Relaxed surfaces of Zr4PtSi4 (Amm2)

Miller indices refer to the conventional cell with roughly a = 16.5 Å, b = 3.8 Å, c = 9.9 Å. A slab's termination, or an adsorbate's site, needn't be the most stable one. Unless it was free, the lattice is the bulk crystal's, which may come from another functional.

A (100) slab (2 Pt, 8 Si and 8 Zr atoms), relaxed in r2SCAN with the first 7 atoms held:
18
Lattice="3.8037 0 0 1.9019 4.9504 0 0 0 29.6295" pbc="T T F"
Si 1.902 0.807 13.191
Zr 3.804 2.879 13.15
Pt 1.902 4.946 14.445
Zr 1.902 2.07 15.748
Si 3.804 4.145 15.718
Si 3.804 2.714 17.64
Zr 1.902 4.905 17.64
Si 1.902 2.083 7.44
Zr 3.804 0.031 7.647
Zr 3.804 2.877 9.341
Si 1.902 0.672 9.394
Zr 3.804 0.041 11.282
Si 1.902 2.234 11.264
Zr 1.902 2.07 19.531
Si 3.804 4.175 19.57
Pt 1.902 4.95 20.888
Zr 3.804 2.829 22.003
Si 1.902 0.879 22.148

A (100) slab (2 Pt, 8 Si and 8 Zr atoms), relaxed in r2SCAN with the first 7 atoms held:
18
Lattice="3.8037 0 0 1.9019 4.9504 0 0 0 29.6165" pbc="T T F"
Pt 1.902 4.946 12.551
Si 3.804 4.145 13.825
Zr 1.902 2.07 13.854
Si 3.804 2.714 15.746
Zr 1.902 4.905 15.746
Zr 1.902 2.07 17.638
Si 3.804 4.145 17.668
Si 1.902 0.805 7.421
Zr 3.804 2.858 7.629
Zr 3.804 0.021 9.356
Si 1.902 2.221 9.376
Si 1.902 0.794 11.299
Zr 3.804 2.87 11.256
Pt 1.902 4.934 18.942
Si 1.902 0.829 20.191
Zr 3.804 2.87 20.254
Zr 3.804 0.045 21.978
Si 1.902 2.085 22.197

A (001) slab (6 Pt, 24 Si and 24 Zr atoms), relaxed in r2SCAN with the first 18 atoms held:
54
Lattice="3.8037 0 0 0 16.4925 0 0 0 28.5966" pbc="T T F"
Si 1.902 6.325 12.45
Si 1.902 10.168 12.45
Zr 0 8.246 13.21
Zr 0 1.894 13.292
Pt 0 5.051 13.251
Pt 0 11.441 13.251
Zr 0 14.599 13.292
Si 1.902 0 13.931
Si 1.902 3.797 14.062
Si 1.902 12.695 14.062
Zr 1.902 6.354 15.325
Zr 1.902 10.138 15.325
Si 1.902 1.876 15.492
Si 1.902 14.617 15.492
Si 0 8.246 15.969
Zr 0 0 16.146
Zr 0 3.757 16.134
Zr 0 12.736 16.134
Si 0 6.367 7.615
Si 0 10.126 7.615
Zr 1.902 8.246 8.167
Pt 1.902 5.177 8.447
Pt 1.902 11.316 8.447
Zr 1.902 1.938 8.474
Zr 1.902 14.554 8.474
Si 0 0 8.819
Si 0 3.804 8.983
Si 0 12.689 8.983
Zr 0 6.347 10.417
Zr 0 10.146 10.417
Si 0 1.884 10.533
Si 0 14.609 10.533
Si 1.902 8.246 10.989
Zr 1.902 0 11.158
Zr 1.902 3.755 11.166
Zr 1.902 12.738 11.166
Si 0 6.325 17.384
Si 0 10.168 17.384
Zr 1.902 8.246 18.139
Pt 1.902 5.101 18.222
Pt 1.902 11.391 18.222
Zr 1.902 1.904 18.275
Zr 1.902 14.589 18.275
Si 0 0 18.902
Si 0 3.813 19.014
Si 0 12.679 19.014
Zr 0 6.466 20.238
Zr 0 10.026 20.238
Si 0 1.927 20.616
Si 0 14.566 20.616
Zr 1.902 0 20.939
Si 1.902 8.246 20.948
Zr 1.902 3.88 20.964
Zr 1.902 12.613 20.964

A (311) slab (8 Pt, 32 Si and 32 Zr atoms), relaxed in r2SCAN with the first 29 atoms held:
72
Lattice="5.3032 0 0 -1.2109 19.6334 0 0 0 26.7645" pbc="T T F"
Si 4.01 0.143 11.372
Si 3.87 7.735 11.36
Zr 4.063 15.218 11.431
Zr 1.398 17.364 11.598
Si 2.77 12.806 11.707
Zr 3.896 5.01 12.037
Zr 1.25 7.15 12.21
Si 2.506 2.58 12.258
Si 1.313 14.686 12.255
Zr 2.687 10.138 12.372
Zr 0.034 12.256 12.526
Si 1.169 4.473 12.869
Zr -0.114 2.045 13.14
Si 0.071 9.544 13.217
Pt 2.571 0.391 13.299
Zr 4.051 18.376 13.465
Si 2.77 15.958 13.743
Pt 3.935 7.685 13.783
Si 2.506 5.808 14.343
Zr 2.698 13.292 14.413
Si 1.435 17.85 14.354
Zr 0.034 15.438 14.581
Si 1.406 10.88 14.69
Zr 2.532 3.083 15.02
Si 1.141 0.654 15.24
Zr -0.114 5.224 15.193
Si -0.051 12.759 15.238
Zr 1.323 8.212 15.354
Zr 3.973 10.33 15.509
Si 1.467 0.016 7.753
Zr 2.753 2.43 7.773
Pt 1.296 11.345 8.042
Si 0.137 1.966 8.198
Si -0.243 9.486 8.216
Zr 0.116 17.101 8.588
Si 4.15 14.613 8.68
Zr 2.792 19.247 8.694
Si 3.857 4.533 9.14
Si 2.712 16.53 9.108
Zr -0.075 6.953 9.188
Zr 2.53 9.094 9.272
Zr 4.075 11.987 9.391
Zr 1.41 14.151 9.578
Si 2.511 6.392 9.818
Zr 1.178 3.911 10.14
Pt 4.012 2.349 10.314
Si 1.434 11.482 10.309
Zr 1.328 0.648 10.487
Pt -0.013 9.61 10.779
Si 4.113 17.859 10.787
Si 5.11 2.573 15.85
Zr 3.824 0.138 16.133
Si 4.031 7.611 16.205
Pt -0.036 18.085 16.313
Zr 2.756 16.513 16.427
Pt 2.539 5.726 16.745
Si 1.441 13.998 16.818
Zr 1.34 11.349 17.327
Si 0.185 15.884 17.418
Si 1.105 3.874 17.492
Zr 4.035 13.509 17.52
Si 0.015 9.008 17.828
Zr 1.169 1.195 17.916
Zr 3.769 3.401 18.099
Zr 0.042 6.315 18.276
Si 3.893 10.925 18.263
Zr 2.628 8.409 18.37
Si 3.866 18.572 18.448
Si 3.7 0.797 18.895
Pt 3.732 16.262 18.909
Zr 1.242 17.945 18.91
Si 2.804 5.864 19.232

A (104) slab (10 Pt, 40 Si and 40 Zr atoms), relaxed in r2SCAN with the first 31 atoms held:
90
Lattice="3.8037 0 0 1.9019 33.3545 0 0 0 27.0053" pbc="T T F"
Si 3.804 0.835 11.371
Si 1.902 23.915 11.415
Pt 3.804 29.093 11.447
Zr 1.902 13.757 11.659
Zr 3.804 7.326 11.806
Zr 3.804 25.928 11.881
Si 1.902 30.454 12.063
Si 1.902 9.292 12.162
Pt 3.804 22.774 12.396
Si 3.804 2.922 12.636
Zr 3.804 19.657 12.905
Zr 1.902 4.877 12.991
Si 1.902 32.566 13.193
Si 1.902 11.405 13.292
Si 1.902 21.654 13.384
Zr 3.804 15.912 13.467
Zr 1.902 1.164 13.561
Zr 1.902 28.112 13.692
Si 1.902 17.88 13.818
Si 1.902 7.605 13.863
Pt 3.804 12.783 13.895
Zr 3.804 30.801 14.107
Zr 3.804 9.618 14.329
Zr 1.902 24.371 14.254
Si 1.902 14.144 14.511
Si 3.804 26.337 14.61
Pt 3.804 6.464 14.843
Si 1.902 19.967 15.083
Zr 3.804 3.347 15.352
Zr 3.804 21.922 15.439
Si 1.902 16.256 15.64
Si 1.902 2.243 7.771
Pt 1.902 22.138 7.912
Zr 1.902 18.867 8.136
Zr 3.804 4.024 8.226
Si 3.804 20.81 8.341
Si 3.804 31.817 8.33
Si 3.804 10.606 8.524
Zr 3.804 0.432 8.626
Zr 1.902 15.118 8.705
Si 3.804 17.068 8.791
Si 3.804 6.806 8.897
Zr 3.804 27.484 8.918
Pt 1.902 11.918 9.184
Zr 1.902 30.148 9.219
Zr 1.902 8.844 9.399
Zr 3.804 23.61 9.374
Si 3.804 13.354 9.507
Si 1.902 25.637 9.633
Pt 1.902 5.753 10.009
Si 3.804 19.203 10.166
Zr 1.902 2.596 10.494
Zr 1.902 21.143 10.562
Si 3.804 15.496 10.738
Si 3.804 4.613 10.948
Si 1.902 27.719 10.863
Zr 3.804 32.229 11.039
Zr 1.902 17.456 11.084
Zr 3.804 11.075 11.291
Si 3.804 28.447 15.721
Si 1.902 5.328 15.842
Zr 3.804 18.205 15.984
Zr 1.902 32.946 15.955
Zr 1.902 11.808 16.156
Si 1.902 1.563 16.283
Si 3.804 24.636 16.289
Pt 1.902 29.776 16.377
Zr 3.804 14.477 16.51
Zr 1.902 8.098 16.677
Zr 1.902 26.66 16.737
Si 3.804 10.051 17.034
Si 3.804 31.164 16.965
Pt 1.902 23.493 17.24
Si 1.902 3.718 17.699
Zr 3.804 5.697 17.791
Zr 1.902 20.379 17.84
Zr 3.804 1.869 18.298
Si 3.804 12.155 18.321
Si 3.804 22.43 18.331
Si 3.804 33.273 18.267
Zr 1.902 16.711 18.422
Pt 1.902 13.591 18.635
Zr 3.804 28.72 18.57
Si 3.804 8.356 18.74
Si 3.804 18.644 18.666
Zr 1.902 31.4 18.9
Zr 3.804 25.231 18.994
Zr 1.902 10.345 19.076
Si 3.804 14.919 19.262
Si 1.902 27.026 19.5

A (102) slab (6 Pt, 24 Si and 24 Zr atoms), relaxed in r2SCAN with the first 22 atoms held:
54
Lattice="3.8037 0 0 1.9019 17.2195 0 0 0 28.8738" pbc="T T F"
Zr 3.804 8.104 11.818
Si 1.902 10.102 11.891
Zr 3.804 16.839 12.241
Si 3.804 1.618 12.31
Si 1.902 12.353 12.71
Pt 3.804 13.803 13.11
Si 3.804 3.863 13.266
Zr 1.902 5.849 13.34
Si 1.902 15.238 13.527
Si 1.902 8.673 13.815
Zr 3.804 10.731 13.989
Si 3.804 0.269 14.344
Zr 1.902 2.254 14.431
Pt 3.804 7.683 14.947
Zr 1.902 13.152 15.472
Zr 3.804 15.872 15.5
Zr 3.804 4.67 15.894
Si 1.902 6.715 16.085
Zr 1.902 9.528 16.56
Si 3.804 11.525 16.632
Zr 3.804 1.043 16.983
Si 1.902 3.041 17.051
Si 1.902 0.197 7.635
Zr 1.902 15.465 7.648
Si 3.804 10.911 8.102
Si 1.902 2.513 8.453
Pt 1.902 12.314 8.564
Zr 3.804 4.376 8.739
Si 3.804 13.774 8.659
Si 3.804 7.179 8.993
Zr 1.902 9.292 9.219
Zr 3.804 0.877 9.648
Si 3.804 16.059 9.627
Pt 1.902 6.292 10.253
Zr 1.902 14.446 10.736
Zr 3.804 11.748 10.775
Zr 1.902 3.255 11.176
Si 3.804 5.311 11.366
Si 3.804 13.779 17.421
Pt 1.902 15.196 17.878
Si 1.902 5.3 18.02
Zr 3.804 7.282 18.084
Si 3.804 16.657 18.265
Si 3.804 10.085 18.539
Zr 1.902 12.157 18.681
Si 1.902 1.7 19.213
Zr 3.804 3.739 19.152
Pt 1.902 9.106 19.664
Zr 3.804 14.463 20.191
Zr 1.902 17.167 20.155
Zr 1.902 6.207 20.536
Si 3.804 8.142 20.874
Zr 3.804 11.077 21.126
Si 1.902 12.92 21.364

A (013) slab (10 Pt, 40 Si and 40 Zr atoms), relaxed in r2SCAN with the first 26 atoms held:
90
Lattice="7.5538 0 0 0 16.4925 0 0 0 26.3452" pbc="T T F"
Si 1.837 1.876 11.172
Si 1.837 14.617 11.172
Si 4.524 6.325 11.367
Si 4.524 10.168 11.367
Si 5.495 0 12.486
Si 5.581 3.797 12.584
Si 5.581 12.695 12.584
Si 0.713 8.246 12.778
Zr 0.829 0 12.912
Zr 0.821 3.757 12.903
Zr 0.821 12.736 12.903
Zr 3.639 1.894 13.249
Pt 3.613 5.051 13.218
Zr 3.586 8.246 13.187
Pt 3.613 11.441 13.218
Zr 3.639 14.599 13.249
Zr 6.409 6.354 13.538
Zr 6.409 10.138 13.538
Si 6.518 1.876 13.664
Si 6.518 14.617 13.664
Si 1.651 6.325 13.86
Si 1.651 10.168 13.86
Si 2.622 0 14.978
Si 2.708 3.797 15.077
Si 2.708 12.695 15.077
Si 5.394 8.246 15.271
Si 3.742 0 7.446
Si 3.838 3.878 7.558
Si 3.838 12.614 7.558
Si 6.466 8.246 7.746
Zr 6.529 0 8.003
Zr 6.536 3.754 8.05
Zr 6.536 12.738 8.05
Zr 1.794 1.901 8.327
Pt 1.927 5.138 8.319
Pt 1.927 11.354 8.319
Zr 1.794 14.592 8.327
Zr 1.707 8.246 8.352
Si 4.666 1.886 8.611
Zr 4.574 6.346 8.607
Zr 4.574 10.147 8.607
Si 4.666 14.607 8.611
Si 7.382 6.286 8.695
Si 7.382 10.207 8.695
Si 0.801 0 9.982
Si 0.918 3.8 10.076
Si 0.918 12.693 10.076
Si 3.591 8.246 10.28
Zr 3.691 0 10.399
Zr 3.699 3.72 10.44
Zr 3.699 12.773 10.44
Zr 6.498 1.888 10.741
Pt 6.511 5.078 10.709
Zr 6.486 8.246 10.678
Pt 6.511 11.415 10.709
Zr 6.498 14.605 10.741
Zr 1.71 6.361 11.027
Zr 1.71 10.131 11.027
Zr 5.526 0 15.438
Zr 5.522 3.758 15.412
Zr 5.522 12.735 15.412
Pt 0.723 5.039 15.735
Zr 0.724 8.246 15.678
Pt 0.723 11.453 15.735
Zr 0.763 1.89 15.759
Zr 0.763 14.603 15.759
Zr 3.529 6.401 15.998
Zr 3.529 10.092 15.998
Si 3.656 1.876 16.164
Si 3.656 14.617 16.164
Si 6.313 6.323 16.364
Si 6.313 10.17 16.364
Si 7.33 0 17.531
Zr 2.665 0 17.84
Zr 2.66 3.76 17.839
Si 7.413 3.838 17.753
Si 2.586 8.246 17.843
Zr 2.66 12.732 17.839
Si 7.413 12.654 17.753
Zr 5.503 1.945 18.122
Pt 5.311 4.99 18.128
Zr 5.432 8.246 18.092
Pt 5.311 11.503 18.128
Zr 5.503 14.548 18.122
Zr 0.696 6.387 18.384
Zr 0.696 10.105 18.384
Si 0.734 1.853 18.712
Si 0.734 14.64 18.712
Si 3.396 6.228 18.873
Si 3.396 10.265 18.873

A (113) slab (10 Pt, 40 Si and 40 Zr atoms), relaxed in r2SCAN with the first 33 atoms held:
90
Lattice="7.5538 0 0 2.873 16.6799 0 0 0 27.5441" pbc="T T F"
Si 4.524 5.041 11.604
Zr 3.694 11.523 11.616
Pt 6.486 10.195 11.734
Si 8.368 15.3 11.764
Zr 1.728 8.859 11.856
Si 4.524 8.841 12.178
Zr 6.512 13.313 12.236
Zr 3.702 15.236 12.186
Si 5.581 2.36 12.43
Si 9.391 13.269 12.65
Zr 0.821 2.272 12.739
Zr 3.639 0.378 12.802
Si 6.518 0.299 13.211
Pt 3.613 3.505 13.244
Si 8.267 6.73 13.286
Zr 3.586 6.669 13.69
Zr 6.409 4.745 13.755
Si 5.581 11.158 13.759
Si 1.651 4.668 14.068
Zr 8.375 11.15 14.081
Pt 3.613 9.823 14.198
Si 5.495 14.927 14.229
Zr 6.409 8.487 14.321
Si 1.651 8.468 14.643
Zr 3.639 12.941 14.701
Zr 8.383 14.863 14.651
Si 2.708 1.987 14.894
Si 6.518 12.896 15.115
Zr 5.502 1.899 15.203
Zr 0.766 0.006 15.267
Pt 0.74 3.133 15.708
Si 6.518 16.606 15.675
Si 5.394 6.357 15.751
Si 3.799 3.151 7.521
Zr 1.882 1.222 8.006
Zr 6.481 3.065 8.012
Si 4.639 1.008 8.265
Si 6.45 7.506 8.314
Pt 1.9 4.353 8.441
Si 3.828 11.839 8.754
Zr 4.55 5.468 8.881
Zr 1.691 7.407 8.917
Si 7.361 5.434 8.972
Si 3.745 15.667 9.209
Pt 1.924 10.465 9.338
Zr 6.527 11.877 9.28
Zr 4.567 9.242 9.448
Si 7.376 9.289 9.568
Zr 9.363 13.664 9.841
Zr 6.535 15.637 9.77
Si 0.903 2.733 9.965
Si 4.679 13.632 10.116
Zr 6.49 0.731 10.296
Zr 3.666 2.623 10.337
Si 1.809 0.647 10.77
Pt 6.499 3.902 10.773
Si 3.588 7.105 10.818
Zr 6.483 7.052 11.212
Zr 1.701 5.131 11.278
Si 8.467 11.531 11.272
Zr 3.529 4.423 16.193
Zr 8.279 6.293 16.154
Si 2.706 10.767 16.216
Si 6.315 4.29 16.541
Zr 5.526 10.764 16.558
Zr 3.532 8.066 16.744
Pt 8.277 9.444 16.684
Si 2.64 14.55 16.673
Si 6.316 8.089 17.122
Zr 8.333 12.548 17.152
Zr 5.527 14.499 17.168
Si 7.392 1.655 17.52
Zr 2.656 1.549 17.622
Si 3.682 12.512 17.555
Zr 8.367 16.293 17.673
Pt 5.299 2.707 18.073
Si 3.609 16.231 18.218
Si 2.594 5.97 18.296
Zr 0.702 4.06 18.548
Zr 5.434 5.929 18.538
Si 7.434 10.326 18.857
Zr 2.67 10.42 18.948
Si 3.398 3.824 19.018
Zr 8.254 7.716 19.109
Pt 5.319 9.147 19.064
Si 7.369 14.246 19.18
Zr 5.523 12.125 19.446
Zr 2.587 14.025 19.44
Si 3.396 7.823 19.611
Si 8.259 12.214 20.049

A (017) slab (16 Pt, 64 Si and 64 Zr atoms), relaxed in r2SCAN with the first 72 atoms held:
144
Lattice="14.2036 0 0 0 16.4925 0 0 0 24.4958" pbc="T T F"
Si 1.961 0 10.23
Si 12.083 6.325 10.168
Zr 6.012 6.354 10.211
Si 8.019 8.246 10.151
Zr 14.13 8.246 10.216
Zr 6.012 10.138 10.211
Si 12.083 10.168 10.168
Zr 8.081 0 10.317
Zr 14.159 1.894 10.293
Zr 8.077 3.757 10.306
Pt 14.145 5.051 10.255
Pt 14.145 11.441 10.255
Zr 8.077 12.736 10.306
Zr 14.159 14.599 10.293
Si 6.07 1.876 10.367
Si 2.007 3.797 10.352
Si 2.007 12.695 10.352
Si 6.07 14.617 10.367
Si 8.518 6.325 11.493
Zr 2.447 6.354 11.537
Si 4.454 8.246 11.477
Zr 10.565 8.246 11.542
Zr 2.447 10.138 11.537
Si 8.518 10.168 11.493
Zr 4.516 0 11.643
Si 12.599 0 11.556
Zr 10.594 1.894 11.619
Zr 4.511 3.757 11.632
Pt 10.58 5.051 11.581
Pt 10.58 11.441 11.581
Zr 4.511 12.736 11.632
Zr 10.594 14.599 11.619
Si 2.505 1.876 11.693
Si 12.645 3.797 11.678
Si 12.645 12.695 11.678
Si 2.505 14.617 11.693
Si 4.953 6.325 12.819
Si 0.889 8.246 12.803
Si 4.953 10.168 12.819
Si 9.034 0 12.881
Zr 7.029 1.894 12.945
Pt 7.014 5.051 12.906
Zr 13.085 6.354 12.862
Zr 7 8.246 12.868
Zr 13.085 10.138 12.862
Pt 7.014 11.441 12.906
Zr 7.029 14.599 12.945
Zr 0.95 0 12.969
Si 13.143 1.876 13.019
Zr 0.946 3.757 12.958
Si 9.08 3.797 13.004
Zr 0.946 12.736 12.958
Si 9.08 12.695 13.004
Si 13.143 14.617 13.019
Si 1.388 6.325 14.145
Si 11.527 8.246 14.129
Si 1.388 10.168 14.145
Si 5.469 0 14.207
Pt 3.449 5.051 14.232
Zr 9.52 6.354 14.188
Zr 3.435 8.246 14.194
Zr 9.52 10.138 14.188
Pt 3.449 11.441 14.232
Zr 11.589 0 14.294
Zr 3.463 1.894 14.27
Si 9.578 1.876 14.344
Si 5.515 3.797 14.33
Zr 11.585 3.757 14.283
Si 5.515 12.695 14.33
Zr 11.585 12.736 14.283
Zr 3.463 14.599 14.27
Si 9.578 14.617 14.344
Si 5.098 6.273 7.549
Si 0.923 8.246 7.458
Si 5.098 10.219 7.549
Si 9.165 0 7.57
Si 9.257 3.852 7.635
Si 9.257 12.641 7.635
Si 13.225 1.91 7.663
Zr 13.186 6.307 7.702
Zr 6.864 8.246 7.685
Zr 13.186 10.185 7.702
Si 13.225 14.582 7.663
Zr 0.869 0 7.775
Zr 7.174 1.936 7.757
Zr 0.93 3.712 7.806
Pt 7.242 5.186 7.837
Pt 7.242 11.307 7.837
Zr 0.93 12.781 7.806
Zr 7.174 14.557 7.757
Si 1.461 6.302 8.717
Si 11.573 8.246 8.707
Si 1.461 10.19 8.717
Si 5.506 0 8.786
Zr 3.57 8.246 8.831
Zr 11.695 0 8.901
Si 5.551 3.792 8.904
Pt 3.522 5.087 8.932
Zr 9.557 6.337 8.912
Zr 9.557 10.155 8.912
Pt 3.522 11.406 8.932
Si 5.551 12.701 8.904
Zr 3.481 1.896 9.021
Si 9.646 1.887 8.986
Zr 11.685 3.731 8.984
Zr 11.685 12.761 8.984
Zr 3.481 14.596 9.021
Si 9.646 14.605 8.986
Zr 5.915 6.389 15.515
Si 7.963 8.246 15.528
Zr 14.12 8.246 15.455
Zr 5.915 10.103 15.515
Si 1.888 0 15.574
Zr 8.072 0 15.583
Zr 8.042 3.767 15.59
Pt 14.073 5.043 15.561
Si 12.041 6.342 15.594
Si 12.041 10.15 15.594
Pt 14.073 11.449 15.561
Zr 8.042 12.725 15.59
Zr 14.038 1.895 15.668
Zr 14.038 14.597 15.668
Si 6.04 1.868 15.78
Si 1.931 3.834 15.784
Si 1.931 12.658 15.784
Si 6.04 14.625 15.78
Pt 10.36 4.945 16.676
Zr 2.465 6.447 16.673
Zr 10.422 8.246 16.738
Zr 2.465 10.046 16.673
Pt 10.36 11.547 16.676
Zr 4.379 0 16.819
Zr 10.676 1.911 16.803
Zr 4.414 3.785 16.791
Si 8.35 6.257 16.845
Si 4.4 8.246 16.836
Si 8.35 10.235 16.845
Zr 4.414 12.708 16.791
Zr 10.676 14.582 16.803
Si 12.523 0 16.899
Si 12.495 3.839 16.943
Si 12.495 12.653 16.943
Si 2.406 1.873 17.019
Si 2.406 14.62 17.019
